Relaxed surfaces of GaPt7 (Fm-3m)

Miller indices refer to the conventional cell with roughly a = 7.8 Å. A slab's termination, or an adsorbate's site, needn't be the most stable one. Unless it was free, the lattice is the bulk crystal's, which may come from another functional.

A (111) slab (3 Ga and 21 Pt atoms), relaxed in r2SCAN with the first 8 atoms held:
24
Lattice="5.5541 0 0 -2.777 4.81 0 0 0 25.5572" pbc="T T F"
Pt 0 1.603 11.645
Pt 2.777 1.603 11.645
Pt -1.389 4.008 11.645
Pt 1.389 4.008 11.645
Pt 1.389 0.802 13.912
Pt 4.166 0.802 13.912
Ga 0 3.207 13.912
Pt 2.777 3.207 13.912
Pt 1.374 0.793 7.134
Pt 4.18 0.793 7.134
Pt 0 3.207 7.121
Pt 2.777 3.223 7.134
Ga 0 0 9.293
Pt 2.777 0.002 9.4
Pt 1.391 2.404 9.4
Pt 4.163 2.404 9.4
Pt 0 0 16.178
Pt 2.777 0.002 16.169
Pt 1.39 2.404 16.169
Pt 4.164 2.404 16.169
Pt 0 1.601 18.439
Pt -1.391 4.009 18.439
Pt 1.391 4.009 18.439
Ga 2.777 1.603 18.493

A (331) slab (6 Ga and 42 Pt atoms), relaxed in r2SCAN with the first 20 atoms held:
48
Lattice="5.5541 0 0 2.777 12.1048 0 0 0 25.0319" pbc="T T F"
Pt 1.389 2.867 10.714
Pt 4.166 2.867 10.714
Pt 2.777 8.919 10.714
Ga 5.554 8.919 10.714
Pt 2.777 5.097 11.615
Pt 5.554 5.097 11.615
Pt 4.166 11.149 11.615
Pt 6.943 11.149 11.615
Pt 2.777 1.274 12.516
Ga 5.554 1.274 12.516
Pt 4.166 7.327 12.516
Pt 6.943 7.327 12.516
Pt 1.389 3.504 13.417
Pt 4.166 3.504 13.417
Pt 2.777 9.556 13.417
Pt 5.554 9.556 13.417
Ga 2.777 5.734 14.318
Pt 5.554 5.734 14.318
Pt 4.166 11.786 14.318
Pt 6.943 11.786 14.318
Pt 2.777 0.158 7.154
Ga 5.554 0.215 7.216
Pt 1.397 2.301 8.023
Pt 4.157 2.301 8.023
Pt 2.777 8.334 8.187
Pt 5.554 8.369 8.339
Pt 4.132 10.611 8.742
Pt 6.976 10.611 8.742
Ga 2.777 4.408 8.814
Pt 5.554 4.417 8.871
Pt 4.132 6.518 9.671
Pt 6.976 6.518 9.671
Pt 2.777 0.626 9.832
Pt 5.554 0.653 9.857
Pt 5.554 1.925 15.247
Pt 4.171 7.98 15.158
Pt 6.937 7.98 15.158
Pt 2.777 1.942 15.335
Pt 1.39 4.121 16.116
Pt 4.164 4.121 16.116
Pt 2.777 10.157 16.174
Pt 1.391 0.234 16.907
Pt 4.163 0.234 16.907
Pt 2.777 6.251 16.894
Pt 5.554 6.26 16.997
Ga 5.554 10.457 17.664
Pt 4.163 8.424 17.764
Pt 6.945 8.424 17.764

A (211) slab (7 Ga and 49 Pt atoms), relaxed in r2SCAN with the first 24 atoms held:
56
Lattice="5.5541 0 0 0 13.6046 0 0 0 24.6416" pbc="T T F"
Ga 0 4.535 10.317
Pt 2.777 4.535 10.317
Pt 0 11.337 10.317
Pt 2.777 11.337 10.317
Pt 1.389 2.267 11.118
Pt 4.166 2.267 11.118
Pt 1.389 9.07 11.118
Pt 4.166 9.07 11.118
Pt 0 0 11.92
Ga 2.777 0 11.92
Pt 0 6.802 11.92
Pt 2.777 6.802 11.92
Pt 1.389 4.535 12.722
Pt 4.166 4.535 12.722
Pt 1.389 11.337 12.722
Pt 4.166 11.337 12.722
Pt 0 2.267 13.523
Pt 2.777 2.267 13.523
Ga 0 9.07 13.523
Pt 2.777 9.07 13.523
Pt 1.389 0 14.325
Pt 4.166 0 14.325
Pt 1.389 6.802 14.325
Pt 4.166 6.802 14.325
Ga 0 13.474 7.248
Pt 0 6.67 7.307
Pt 2.777 6.741 7.299
Pt 2.777 13.432 7.283
Ga 2.777 9.155 7.527
Pt 1.37 11.206 7.925
Pt 4.184 11.206 7.925
Pt 1.354 4.436 7.98
Pt 4.2 4.436 7.98
Pt 0 2.153 8.545
Pt 2.777 2.258 8.585
Pt 0 9.007 8.644
Pt 1.39 0.014 9.558
Pt 4.164 0.014 9.558
Pt 1.395 6.825 9.599
Pt 4.159 6.825 9.599
Pt 0 4.492 15.032
Pt 0 11.273 15.032
Ga 2.777 4.438 15.054
Pt 2.777 11.323 15.103
Pt 1.368 2.237 16.039
Pt 4.186 2.237 16.039
Pt 1.377 9.115 16.031
Pt 4.177 9.115 16.031
Pt 2.777 0.095 16.746
Pt 0 6.926 16.727
Pt 2.777 6.954 16.751
Ga 0 0.154 16.861
Pt 1.431 4.692 17.226
Pt 4.123 4.692 17.226
Pt 1.339 11.573 17.355
Pt 4.215 11.573 17.355

A (110) slab (4 Ga and 28 Pt atoms), relaxed in r2SCAN:
32
Lattice="5.5541 0 0 0 7.8546 0 0 0 25.3281" pbc="T T F"
Pt 1.413 2.015 7.389
Pt 4.141 2.015 7.389
Ga 2.777 3.98 8.424
Pt 0 3.948 8.511
Pt 0 7.81 8.533
Pt 2.777 7.832 8.482
Pt 1.414 5.846 9.718
Pt 4.14 5.846 9.718
Pt 1.374 1.928 10.031
Pt 4.18 1.928 10.031
Ga 0 7.774 11.209
Pt 0 3.977 11.273
Pt 2.777 3.953 11.281
Pt 2.777 7.827 11.272
Pt 1.384 5.934 12.605
Pt 4.17 5.934 12.605
Pt 1.393 2.007 12.724
Pt 4.161 2.007 12.724
Pt 0 0.026 14.047
Pt 2.777 0.05 14.055
Ga 2.777 3.847 14.119
Pt 0 3.9 14.056
Pt 1.403 5.855 15.297
Pt 4.151 5.855 15.297
Pt 1.363 1.919 15.61
Pt 4.191 1.919 15.61
Pt 2.777 0.021 16.817
Pt 0 3.904 16.846
Pt 2.777 3.882 16.795
Ga 0 0.053 16.904
Pt 1.364 5.942 17.94
Pt 4.19 5.942 17.94
